Relaxed surfaces of Ga2Sc2PtPd3 (Pmc21)

Miller indices refer to the conventional cell with roughly a = 4.3 Å, b = 7.4 Å, c = 8.6 Å. A slab's termination, or an adsorbate's site, needn't be the most stable one. Unless it was free, the lattice is the bulk crystal's, which may come from another functional.

A (001) slab (8 Ga, 12 Pd, 4 Pt and 8 Sc atoms), relaxed in r2SCAN with the first 16 atoms held:
32
Lattice="4.2721 0 0 0 7.3893 0 0 0 30.7479" pbc="T T F"
Pd 2.136 1.225 11.757
Pd 0 4.935 11.797
Ga 0 0.007 12.536
Ga 2.136 3.692 12.58
Pt 0 2.463 13.276
Pd 2.136 6.164 13.254
Sc 2.136 1.254 14.652
Sc 0 4.907 14.684
Pd 0 2.454 16.104
Pd 2.136 6.165 16.064
Ga 0 7.383 16.843
Ga 2.136 3.698 16.887
Pd 2.136 1.226 17.561
Pt 0 4.927 17.583
Sc 0 2.483 18.991
Sc 2.136 6.135 18.959
Pd 0 2.452 7.65
Pd 2.136 6.17 7.615
Ga 2.136 3.702 8.224
Ga 0 7.378 8.232
Pd 2.136 1.231 8.961
Pt 0 4.925 8.986
Sc 2.136 6.125 10.346
Sc 0 2.489 10.373
Pd 2.136 1.228 20.366
Pd 0 4.932 20.398
Ga 0 0.006 21.147
Ga 2.136 3.691 21.183
Pt 0 2.462 22.001
Pd 2.136 6.161 21.959
Sc 2.136 1.25 23.057
Sc 0 4.909 23.06

A (001) slab (8 Ga, 12 Pd, 4 Pt and 8 Sc atoms), relaxed in r2SCAN with the first 16 atoms held:
32
Lattice="4.2721 0 0 0 7.3893 0 0 0 32.088" pbc="T T F"
Pd 0 4.935 11.757
Ga 0 0.007 12.496
Ga 2.136 3.692 12.54
Pt 0 2.463 13.236
Pd 2.136 6.164 13.214
Sc 2.136 1.254 14.612
Sc 0 4.907 14.644
Pd 2.136 6.165 16.024
Pd 0 2.454 16.064
Ga 2.136 3.698 16.847
Ga 0 7.383 16.803
Pd 2.136 1.226 17.521
Pt 0 4.927 17.543
Sc 2.136 6.135 18.919
Sc 0 2.483 18.951
Pd 2.136 1.225 20.331
Pd 0 2.47 7.722
Ga 2.136 3.811 8.145
Ga 0 7.386 8.411
Pd 2.136 1.215 8.925
Pt 0 4.978 8.904
Sc 2.136 6.116 10.292
Sc 0 2.507 10.376
Pd 2.136 1.22 11.696
Pd 0 4.9 20.383
Ga 0 0.015 21.011
Ga 2.136 3.65 21.186
Pd 2.136 6.152 21.776
Pt 0 2.442 21.98
Sc 2.136 1.172 23.09
Sc 0 4.938 23.157
Pd 2.136 6.129 24.462

A (011) slab (8 Ga, 12 Pd, 4 Pt and 8 Sc atoms), relaxed in r2SCAN with the first 12 atoms held:
32
Lattice="4.2721 0 0 0 11.3492 0 0 0 25.1965" pbc="T T F"
Ga 0 9.614 10.735
Ga 2.136 3.908 10.767
Pd 0 5.312 11.2
Sc 2.136 7.196 11.166
Pd 0 0.428 12.122
Pd 2.136 9.871 12.138
Sc 0 3.103 13.059
Pd 2.136 5.006 13.082
Ga 0 6.354 13.549
Ga 2.136 0.643 13.575
Pd 2.136 7.738 13.967
Sc 0 9.604 14.023
Pd 2.136 0.252 7.604
Sc 0 9.824 7.769
Ga 0 1.576 7.886
Ga 2.136 6.693 8.182
Pd 2.136 2.956 8.364
Sc 0 4.728 8.522
Pt 0 7.442 9.218
Pd 2.136 9.331 9.276
Sc 2.136 0.717 10.244
Pt 0 2.574 10.287
Pd 2.136 2.863 14.898
Pt 0 0.92 14.982
Sc 2.136 5.526 15.863
Pt 0 7.392 15.881
Ga 0 3.056 16.4
Ga 2.136 8.67 16.489
Sc 2.136 0.639 16.633
Pd 0 10.071 16.662
Pd 0 5.237 17.558
Pd 2.136 3.363 17.657

A (012) slab (12 Ga, 18 Pd, 6 Pt and 12 Sc atoms), relaxed in r2SCAN with the first 16 atoms held:
48
Lattice="4.2721 0 0 0 17.1059 0 0 0 25.4172" pbc="T T F"
Sc 0 7.445 11.171
Pt 0 10.265 11.186
Pd 2.136 5.663 11.73
Pd 2.136 2.792 11.79
Ga 0 4.218 11.79
Ga 0 12.76 11.783
Sc 0 0.986 12.392
Pd 0 15.258 12.384
Sc 2.136 10.616 12.983
Pd 2.136 13.463 13.024
Pd 0 8.848 13.633
Pt 0 5.967 13.666
Ga 2.136 7.38 13.683
Ga 2.136 15.938 13.686
Pd 2.136 1.378 14.218
Sc 2.136 4.231 14.246
Sc 0 1.01 7.67
Pt 0 3.889 7.671
Ga 0 14.927 7.957
Pd 2.136 16.403 8.009
Ga 0 6.297 8.189
Pd 2.136 13.587 8.154
Pd 0 8.787 8.752
Sc 0 11.816 8.824
Sc 2.136 4.167 9.245
Pd 2.136 7.036 9.253
Ga 2.136 9.579 9.854
Pt 0 16.643 9.948
Ga 2.136 0.935 10.015
Pd 0 2.404 9.977
Pd 2.136 12.084 10.476
Sc 2.136 14.908 10.499
Sc 0 13.858 14.91
Pt 0 16.659 14.927
Pd 2.136 12.086 15.42
Pd 2.136 9.218 15.489
Ga 0 10.661 15.465
Ga 0 2.005 15.628
Sc 0 7.416 16.108
Pd 0 4.584 16.165
Pd 2.136 2.854 16.639
Sc 2.136 16.894 16.579
Ga 2.136 5.349 17.204
Pd 0 15.147 17.263
Pt 0 12.365 17.365
Ga 2.136 13.793 17.551
Pd 2.136 7.737 17.765
Sc 2.136 10.756 17.765

A (113) slab (20 Ga, 30 Pd, 10 Pt and 20 Sc atoms), relaxed in r2SCAN with the first 32 atoms held:
80
Lattice="8.5354 0 0 -2.1207 14.0467 0 0 0 25.3109" pbc="T T F"
Sc 0.017 1.986 10.639
Pd 4.268 11.347 10.611
Pd 0.014 11.365 10.647
Sc 4.248 2.022 10.651
Pd 2.13 6.702 10.66
Pt 6.403 6.713 10.679
Ga -0.006 5.288 10.848
Ga 4.27 5.311 10.886
Pd 6.406 3.831 10.993
Pd 2.125 3.862 11.02
Sc -0.017 8.54 11.003
Sc 4.287 8.543 11.041
Pd 2.146 13.234 11.041
Pt 6.409 13.25 11.057
Ga 2.144 10.846 11.986
Ga 6.403 10.876 12.018
Pd -0.008 3.781 12.928
Pt 4.265 3.792 12.947
Pd 2.129 8.426 12.879
Pd 6.411 8.444 12.915
Sc -0.011 13.147 12.919
Sc 4.293 13.111 12.907
Ga 6.391 2.367 13.116
Ga 2.132 2.39 13.154
Pd -0.014 0.941 13.288
Pd 4.268 0.91 13.261
Sc 2.149 5.621 13.309
Sc 6.38 5.619 13.271
Pd 0.008 10.313 13.309
Pt 4.27 10.329 13.325
Ga 0.006 7.924 14.254
Ga 4.265 7.955 14.286
Ga 4.265 2.954 7.722
Ga -0.003 3.159 7.833
Pd -0.006 0.413 8.451
Pd 4.269 0.414 8.491
Sc 2.203 4.966 8.513
Sc 6.334 4.998 8.499
Ga 2.124 8.192 8.472
Ga 6.414 8.225 8.54
Pd 4.265 9.559 8.526
Pt 0.012 9.522 8.568
Pt 2.119 2.208 8.706
Pd 6.412 2.185 8.676
Pd 0.008 6.671 8.687
Pd 4.26 6.791 8.757
Sc 2.097 11.34 8.925
Sc 6.45 11.382 8.929
Ga 4.282 13.729 9.601
Ga 0.007 13.782 9.64
Pd -0.012 5.529 15.103
Pt 2.129 0.87 15.212
Pd 6.394 0.861 15.193
Pd 4.277 5.528 15.195
Sc 2.158 10.177 15.203
Sc 6.384 10.209 15.208
Ga 2.133 13.484 15.377
Ga 6.413 13.479 15.384
Pd 0.02 12.02 15.516
Pd 4.254 12.06 15.534
Sc 0.012 2.71 15.598
Sc 4.247 2.703 15.571
Pt 2.132 7.39 15.621
Pd 6.404 7.393 15.603
Ga 6.392 5.033 16.597
Ga 2.154 5.071 16.689
Sc 0.014 7.248 17.32
Sc 4.258 7.37 17.306
Pd 6.442 2.55 17.375
Pd 2.097 2.583 17.39
Pd 2.139 12.003 17.462
Pt 6.405 12.013 17.467
Sc -0.051 13.767 17.625
Sc 4.329 13.758 17.645
Pt -0.01 4.422 17.715
Pd 2.134 9.228 17.71
Pd 6.41 9.197 17.687
Pd 4.287 4.354 17.761
Ga -0.004 10.583 17.752
Ga 4.281 10.584 17.779

A (112) slab (16 Ga, 24 Pd, 8 Pt and 16 Sc atoms), relaxed in r2SCAN with the first 24 atoms held:
64
Lattice="8.5354 0 0 -4.2589 11.3541 0 0 0 25.2358" pbc="T T F"
Ga 6.391 4.132 10.754
Ga 2.132 4.162 10.786
Ga 0.006 9.804 10.759
Ga 4.265 9.841 10.784
Sc 2.11 0.892 11.213
Sc 6.414 0.854 11.208
Pd 4.268 2.733 11.187
Pd -0.014 2.769 11.207
Pd -0.009 7.612 12.117
Pd 4.273 7.637 12.149
Pd -2.13 9.547 12.162
Pt 2.132 9.565 12.174
Pt 2.127 3.085 13.11
Pd 6.389 3.07 13.093
Sc 0.011 4.95 13.098
Sc 4.242 4.939 13.062
Ga 4.253 1.722 13.56
Ga -0.006 1.753 13.592
Ga -2.132 7.395 13.565
Ga 2.127 7.432 13.59
Pd 2.13 0.324 13.993
Pd 6.384 0.359 14.013
Sc 0.017 9.798 14.014
Sc 4.248 9.836 14.019
Pd 2.129 7.826 7.615
Pt -2.128 7.787 7.703
Ga -0.019 6.447 7.841
Sc -0.036 9.523 7.783
Sc 4.305 9.568 7.788
Ga 4.282 6.484 7.888
Ga 2.136 1.252 8.176
Ga 6.392 1.536 8.272
Pd 6.408 5.003 8.348
Pd 2.122 5.185 8.41
Sc 0.098 3.335 8.534
Sc 4.168 3.363 8.508
Pt -0.033 0.629 9.227
Pd 4.292 0.609 9.226
Pd -2.124 10.142 9.331
Pd 2.131 10.085 9.272
Pd -0.012 5.49 10.287
Pt 4.271 5.497 10.299
Sc -2.162 7.347 10.275
Sc 2.156 7.392 10.271
Pd 2.139 5.237 14.941
Pd 6.389 5.215 14.858
Pt -0.007 7.136 15
Pd 4.267 7.136 14.989
Pt -0.011 0.673 15.913
Pd 4.259 0.664 15.907
Sc 2.109 2.564 15.857
Sc 6.414 2.577 15.891
Ga 4.257 5.002 16.399
Ga -2.146 10.696 16.432
Ga 0.016 5.071 16.499
Ga 2.144 10.714 16.47
Sc -2.124 7.344 16.702
Sc 2.119 7.442 16.668
Pd 4.268 9.309 16.668
Pd -0.002 9.35 16.671
Pd -0.02 2.84 17.581
Pd 4.29 2.824 17.578
Pt 6.386 4.734 17.644
Pd 2.154 4.691 17.695

A (010) slab (8 Ga, 12 Pd, 4 Pt and 8 Sc atoms), relaxed in r2SCAN with the first 11 atoms held:
32
Lattice="4.2721 0 0 0 8.614 0 0 0 28.4606" pbc="T T F"
Sc 0 2.154 12.364
Pd 0 5.041 12.392
Pt 0 7.869 12.383
Pd 2.136 0.774 13.621
Pd 2.136 3.584 13.62
Sc 2.136 6.493 13.592
Ga 0 8.609 14.839
Ga 0 4.302 14.853
Sc 2.136 2.186 16.1
Pd 2.136 5.081 16.071
Pd 2.136 7.891 16.072
Ga 0 4.675 7.569
Ga 0 8.114 7.557
Pd 2.136 5.066 8.69
Pd 2.136 7.867 8.677
Sc 2.136 2.171 8.871
Pd 0 0.712 9.856
Pt 0 3.527 9.879
Sc 0 6.44 10.052
Ga 2.136 0.002 11.146
Ga 2.136 4.205 11.146
Pd 0 0.74 17.289
Pt 0 3.551 17.304
Sc 0 6.45 17.345
Ga 2.136 0.021 18.507
Ga 2.136 4.208 18.527
Sc 0 2.142 19.725
Pd 0 5.015 19.81
Pt 0 7.851 19.776
Sc 2.136 6.474 20.652
Pd 2.136 0.783 20.873
Pd 2.136 3.519 20.906

A (100) slab (12 Ga, 18 Pd, 6 Pt and 12 Sc atoms), relaxed in r2SCAN with the first 16 atoms held:
48
Lattice="7.3893 0 0 0 8.614 0 0 0 25.5802" pbc="T T F"
Ga 7.383 0.005 11.722
Pt 4.927 0.745 11.722
Sc 2.483 2.153 11.722
Pd 4.935 3.573 11.722
Ga 0.007 4.312 11.722
Pt 2.463 5.052 11.722
Sc 4.907 6.46 11.722
Pd 2.454 7.88 11.722
Ga 3.698 0.049 13.858
Pd 1.226 0.723 13.858
Sc 6.135 2.121 13.858
Pd 1.225 3.533 13.858
Ga 3.692 4.356 13.858
Pd 6.164 5.03 13.858
Sc 1.254 6.428 13.858
Pd 6.165 7.84 13.858
Ga 7.349 0.07 7.466
Pt 4.924 0.767 7.541
Pd 5.001 3.575 7.49
Ga 0.041 4.377 7.466
Pt 2.465 5.074 7.541
Pd 2.388 7.882 7.49
Sc 2.564 2.192 7.628
Sc 4.825 6.499 7.628
Ga 3.682 0.014 9.59
Pd 1.209 0.74 9.594
Sc 6.116 2.127 9.585
Pd 1.211 3.506 9.618
Ga 3.708 4.321 9.59
Pd 6.18 5.047 9.594
Sc 1.273 6.434 9.585
Pd 6.179 7.813 9.618
Pt 4.912 0.757 15.983
Sc 2.464 2.15 16.009
Pd 4.926 3.562 15.966
Ga 0.009 4.301 16.001
Pt 2.478 5.064 15.983
Sc 4.925 6.457 16.009
Pd 2.464 7.869 15.966
Ga 7.38 8.608 16.001
Sc 6.203 2.128 17.914
Sc 1.186 6.435 17.914
Ga 3.685 0.013 18.115
Pd 1.242 0.728 18.086
Pd 1.265 3.529 18.089
Ga 3.704 4.32 18.115
Pd 6.147 5.035 18.086
Pd 6.124 7.836 18.089

A (130) slab (20 Ga, 30 Pd, 10 Pt and 20 Sc atoms), relaxed in r2SCAN:
80
Lattice="8.614 0 0 0 14.7939 0 0 0 23.4747" pbc="T T F"
Pd 3.58 1.309 7.505
Ga 0.063 3.683 7.472
Ga 4.404 3.731 7.473
Pd 7.873 6.127 7.495
Pd 0.729 8.662 7.505
Pd 3.522 8.67 7.52
Ga 0.004 11.1 7.498
Ga 4.278 11.123 7.501
Pd 7.841 13.529 7.526
Pd 5.029 13.562 7.512
Pt 0.757 1.249 7.565
Pt 5.07 6.164 7.56
Sc 6.504 1.196 7.655
Sc 2.191 6.206 7.664
Sc 6.425 8.565 7.675
Sc 2.125 13.67 7.666
Ga 4.309 0.016 9.585
Ga 8.583 0.009 9.606
Sc 2.131 2.47 9.577
Pd 5.044 2.479 9.615
Pt 0.759 4.932 9.606
Sc 6.469 4.98 9.573
Ga 0.037 7.406 9.579
Ga 4.313 7.413 9.604
Sc 2.138 9.843 9.607
Pt 5.056 9.895 9.614
Pd 7.861 9.882 9.618
Pd 0.727 12.333 9.62
Pd 3.509 12.345 9.626
Sc 6.412 12.346 9.613
Pd 7.82 2.499 9.656
Pd 3.558 4.91 9.655
Pd 0.728 1.242 11.732
Pd 3.535 1.24 11.735
Ga 0.054 3.73 11.734
Ga 4.361 3.692 11.741
Sc 2.119 6.211 11.719
Pd 5.035 6.18 11.742
Pd 7.842 6.182 11.74
Pt 0.742 8.627 11.741
Pd 3.562 8.641 11.741
Sc 6.449 8.621 11.72
Ga 0.044 11.099 11.738
Ga 4.351 11.117 11.737
Pt 5.049 13.59 11.734
Pd 7.869 13.575 11.734
Sc 6.426 1.211 11.756
Sc 2.142 13.595 11.755
Pd 7.865 2.512 13.82
Pd 3.513 4.923 13.819
Pd 7.816 9.871 13.848
Ga 0.006 0.01 13.87
Ga 4.344 0.016 13.896
Sc 2.162 2.443 13.901
Pt 5.066 2.49 13.869
Pd 0.737 4.944 13.86
Sc 6.438 4.952 13.898
Ga 0.002 7.407 13.89
Ga 4.276 7.414 13.868
Sc 2.105 9.87 13.861
Pd 5.034 9.883 13.855
Pt 0.749 12.321 13.861
Pd 3.554 12.334 13.857
Sc 6.445 12.374 13.868
Sc 6.498 1.216 15.811
Sc 2.197 6.227 15.82
Sc 6.432 8.546 15.809
Sc 2.118 13.651 15.799
Pt 0.763 1.259 15.915
Pt 5.064 6.173 15.91
Pd 3.534 8.688 15.949
Pd 3.566 1.295 15.98
Ga 0.097 3.692 16.001
Ga 4.37 3.739 16.003
Pd 7.887 6.114 15.97
Pd 0.722 8.654 15.963
Ga 4.311 11.116 15.976
Ga 8.585 11.094 15.974
Pd 7.829 13.546 15.955
Pd 5.036 13.554 15.97

A (110) slab (12 Ga, 18 Pd, 6 Pt and 12 Sc atoms), relaxed in r2SCAN:
48
Lattice="8.614 0 0 0 8.5354 0 0 0 25.9983" pbc="T T F"
Ga 4.77 2.128 7.523
Ga 4.805 6.424 7.518
Pd 4.937 4.274 8.63
Pt 4.977 0.011 8.679
Pd 7.763 0.003 8.798
Pd 7.714 4.287 8.805
Sc 2.122 8.518 8.948
Sc 2.079 4.305 8.958
Pd 0.694 2.15 9.905
Pd 3.491 2.157 9.876
Pt 0.725 6.412 9.921
Pd 3.552 6.395 9.9
Sc 6.448 2.121 10.003
Sc 6.479 6.435 9.991
Ga 4.329 0.016 11.132
Ga 4.325 4.27 11.121
Ga 8.575 0.012 11.165
Ga 8.529 4.281 11.162
Sc 2.117 2.127 12.385
Pt 5.035 2.15 12.376
Pd 7.863 2.15 12.427
Sc 2.086 6.432 12.372
Pd 5.011 6.406 12.386
Pd 7.823 6.409 12.442
Pt 0.728 0.006 13.622
Pd 3.556 0.005 13.572
Sc 6.424 0.029 13.614
Pd 0.704 4.285 13.612
Pd 3.516 4.282 13.556
Sc 6.393 4.26 13.627
Ga 4.268 2.144 14.834
Ga 4.222 6.41 14.837
Ga 0.022 2.14 14.866
Ga 0.018 6.421 14.877
Sc 2.141 0.035 15.995
Sc 2.172 4.257 16.007
Pd 5.001 0.006 16.093
Pt 5.032 4.28 16.077
Pd 7.859 4.296 16.099
Pd 7.798 8.534 16.122
Sc 6.429 2.173 17.05
Sc 6.386 6.386 17.041
Pd 3.456 2.153 17.2
Pd 3.406 6.404 17.193
Pt 0.67 2.145 17.319
Pd 0.63 6.417 17.369
Ga 0.463 0.028 18.475
Ga 0.498 4.267 18.48

A (021) slab (16 Ga, 24 Pd, 8 Pt and 16 Sc atoms), relaxed in r2SCAN with the first 24 atoms held:
64
Lattice="4.2721 0 0 0 18.7458 0 0 0 28.221" pbc="T T F"
Pd 2.136 5.723 11.706
Pt 0 15.073 11.709
Pt 0 1.257 12.276
Pd 2.136 10.648 12.261
Ga 0 6.869 12.556
Ga 2.136 16.198 12.564
Pd 2.136 3.141 12.815
Pd 0 12.471 12.816
Pd 2.136 8.065 13.368
Pd 0 17.407 13.398
Sc 2.136 0.469 13.929
Sc 0 9.829 13.98
Ga 0 2.906 14.241
Ga 2.136 12.242 14.267
Sc 2.136 5.416 14.536
Sc 0 14.743 14.51
Pt 0 7.157 15.105
Pd 2.136 16.552 15.102
Pd 2.136 2.731 15.657
Pt 0 12.086 15.671
Ga 2.136 8.281 15.96
Ga 0 17.698 15.951
Pd 0 4.555 16.211
Pd 2.136 13.97 16.21
Ga 2.136 8.954 7.685
Ga 0 18.192 7.742
Sc 2.136 2.635 8.144
Sc 0 11.93 8.117
Pd 2.136 13.638 8.433
Pt 0 4.234 8.547
Pt 0 9.249 8.836
Pd 2.136 18.582 8.812
Ga 2.136 5.51 9.106
Ga 0 14.849 9.125
Pd 0 1.567 9.402
Pd 2.136 11.046 9.433
Pd 2.136 16.018 9.941
Pd 0 6.655 9.961
Sc 2.136 8.377 10.609
Sc 0 17.723 10.671
Ga 2.136 1.381 10.892
Ga 0 10.792 10.89
Sc 2.136 13.342 11.143
Sc 0 3.917 11.154
Pd 2.136 0.159 16.763
Pd 0 9.491 16.79
Sc 2.136 11.296 17.317
Sc 0 1.899 17.384
Ga 2.136 4.418 17.583
Ga 0 13.832 17.57
Sc 0 6.819 17.896
Sc 2.136 16.25 17.918
Pd 2.136 8.616 18.511
Pt 0 17.965 18.491
Pt 0 4.162 19.062
Pd 2.136 13.586 19.059
Ga 2.136 0.242 19.437
Ga 0 9.714 19.379
Pd 2.136 6.018 19.481
Pd 0 15.376 19.512
Pd 0 1.517 20.049
Pd 2.136 10.951 20.004
Sc 2.136 3.209 20.306
Sc 0 12.616 20.304

A (111) slab (16 Ga, 24 Pd, 8 Pt and 16 Sc atoms), relaxed in r2SCAN with the first 24 atoms held:
64
Lattice="8.5354 0 0 2.1382 9.3744 0 0 0 28.2033" pbc="T T F"
Pt 4.265 7.627 11.704
Pd 8.527 7.608 11.693
Pd 4.267 2.676 12.264
Pt 8.529 2.697 12.27
Ga 6.391 6.462 12.542
Ga 2.132 6.501 12.563
Pd 2.134 0.85 12.824
Pd 6.388 0.816 12.801
Pd 4.268 5.257 13.373
Pd 8.522 5.297 13.382
Sc 2.11 3.508 13.95
Sc 6.414 3.471 13.956
Ga 4.265 1.043 14.247
Ga 8.524 1.085 14.26
Sc 4.242 7.923 14.502
Sc 8.546 7.944 14.534
Pd 6.389 6.149 15.091
Pt 2.127 6.168 15.103
Pd 2.129 1.217 15.663
Pt 6.391 1.238 15.669
Ga 4.253 5.003 15.94
Ga 8.529 5.042 15.962
Pd 6.388 8.731 16.199
Pd 2.134 8.765 16.222
Ga 8.549 4.378 7.69
Ga 4.252 4.488 7.714
Sc 6.371 1.334 8.124
Sc 2.16 1.385 8.124
Pd 2.13 9.071 8.451
Pt 6.402 9.089 8.52
Pt 2.132 4.1 8.845
Pd 6.4 4.093 8.783
Ga 8.53 7.812 9.094
Ga 4.267 7.85 9.116
Pd 8.517 2.302 9.401
Pd 4.284 2.361 9.439
Pd 2.123 6.7 9.947
Pd 6.406 6.652 9.938
Sc 8.556 4.949 10.633
Sc 4.244 4.979 10.635
Ga 2.125 2.555 10.892
Ga 6.405 2.557 10.885
Sc 0.013 0.015 11.14
Sc 4.239 0.005 11.147
Pd 2.135 3.793 16.77
Pd 6.378 3.836 16.772
Sc 8.507 2.056 17.345
Sc 4.278 2.022 17.352
Ga 4.26 8.861 17.572
Ga 8.53 8.909 17.586
Sc 2.101 6.466 17.884
Sc 6.414 6.49 17.929
Pd 4.257 4.718 18.494
Pt 8.525 4.729 18.498
Pd 2.127 9.129 19.068
Pt 6.393 9.147 19.056
Ga 2.112 3.657 19.4
Ga 6.401 3.668 19.412
Pd 4.255 7.302 19.496
Pd 8.53 7.324 19.503
Pd 4.26 2.432 20.023
Pd 8.52 2.384 20.016
Sc 2.14 0.722 20.295
Sc 6.37 0.729 20.32
